Relaxed surfaces of Cs2Na2Si11SnAs10P2 (Pm)

Miller indices refer to the conventional cell with roughly a = 10.1 Å, b = 7.3 Å, c = 11.0 Å, beta = 106.6°. A slab's termination, or an adsorbate's site, needn't be the most stable one. Unless it was free, the lattice is the bulk crystal's, which may come from another functional.

A (001) slab (10 As, 2 Cs, 2 Na, 2 P, 11 Si and 1 Sn atoms), relaxed in r2SCAN with the first 12 atoms held:
28
Lattice="7.3322 0 0 0 10.0964 0 0 0 26.798" pbc="T T F"
As 1.842 2.158 12.683
As 5.49 2.158 12.683
Si 1.831 5.959 12.703
Si 5.501 5.959 12.703
Si 0 8.969 13.044
Si 3.666 8.978 13.262
Si 0 1.098 13.764
Si 3.666 1.135 13.811
Si 1.818 4.096 14.1
Si 5.514 4.096 14.1
As 1.784 7.863 14.181
As 5.548 7.863 14.181
Na 3.666 7.057 8.269
P 1.683 8.922 9.37
P 5.649 8.922 9.37
Cs 0 2.024 9.523
Si 0 8.293 10.686
Sn 3.666 8.557 10.791
As 3.666 5.836 11.22
As 0 5.909 11.186
As 0 4.086 15.619
As 3.666 4.228 15.597
Si 0 1.662 16.008
Si 3.666 1.858 16.076
As 1.839 1.128 17.339
As 5.494 1.128 17.339
Cs 3.666 8.013 17.289
Na 0 3.088 18.506

A (001) slab (10 As, 2 Cs, 2 Na, 2 P, 11 Si and 1 Sn atoms), relaxed in r2SCAN with the first 12 atoms held:
28
Lattice="7.3322 0 0 0 10.0964 0 0 0 27.0581" pbc="T T F"
As 1.842 2.158 12.813
As 5.49 2.158 12.813
Si 1.831 5.959 12.833
Si 5.501 5.959 12.833
Si 0 8.969 13.174
Si 3.666 8.978 13.392
Si 0 1.098 13.894
Si 3.666 1.135 13.941
Si 1.818 4.096 14.23
Si 5.514 4.096 14.23
As 1.784 7.863 14.311
As 5.548 7.863 14.311
Na 0 7.119 8.353
P 1.663 9.036 9.564
P 5.669 9.036 9.564
Cs 0 2.114 9.678
Si 0 8.431 10.889
Sn 3.666 8.4 10.854
As 3.666 5.763 11.345
As 0 5.983 11.316
As 3.666 4.185 15.721
As 0 4.155 15.763
Si 0 1.78 16.182
Si 3.666 1.769 16.155
Cs 3.666 8.039 17.402
As 1.845 1.132 17.464
As 5.487 1.132 17.464
Na 3.666 3.063 18.691
